Relaxed crystal structures

CaCo2Si2 (P4/nmm), relaxed in r2SCAN:
{"group": "P4/nmm", "origin": 2, "cell": {"a": 3.887, "c": 9.659}, "sites": [["Ca", "2c", 0.25, 0.25, 0.7502], ["Co", "2a", 0.75, 0.25, 0], ["Co", "2c", 0.25, 0.25, 0.3714], ["Si", "2b", 0.75, 0.25, 0.5], ["Si", "2c", 0.25, 0.25, 0.1215]]}

CaCo2Si2 (Pnma), relaxed in r2SCAN:
{"group": "Pnma", "cell": {"a": 8.211, "b": 3.988, "c": 9.578}, "sites": [["Ca", "4c", 0.2444, 0.25, 0.3453], ["Co", "4c", 0.0312, 0.25, 0.6093], ["Co", "4c", 0.0853, 0.25, 0.0498], ["Si", "4c", 0.4561, 0.25, 0.658], ["Si", "4c", 0.3531, 0.25, 0.0624]]}
